Relaxed crystal structures

LuNiSi (P-62m), relaxed in r2SCAN:
{"group": "P-62m", "cell": {"a": 6.652, "c": 3.674}, "sites": [["Lu", "3f", 0.4136, 0, 0], ["Ni", "1a", 0, 0, 0], ["Ni", "2d", "1/3", "2/3", 0.5], ["Si", "3g", 0.758, 0, 0.5]]}

YbNiSi (Pnma), relaxed in r2SCAN:
{"group": "Pnma", "cell": {"a": 6.826, "b": 4.158, "c": 6.905}, "sites": [["Yb", "4c", -0.0101, 0.25, 0.6923], ["Ni", "4c", 0.1787, 0.25, 0.0854], ["Si", "4c", 0.3147, 0.25, 0.4103]]}

TaNiAl (Pnma), relaxed in r2SCAN:
{"group": "Pnma", "cell": {"a": 6.352, "b": 3.719, "c": 7.189}, "sites": [["Ta", "4c", 0.018, 0.25, 0.6755], ["Ni", "4c", 0.1454, 0.25, 0.0648], ["Al", "4c", 0.2792, 0.25, 0.3808]]}
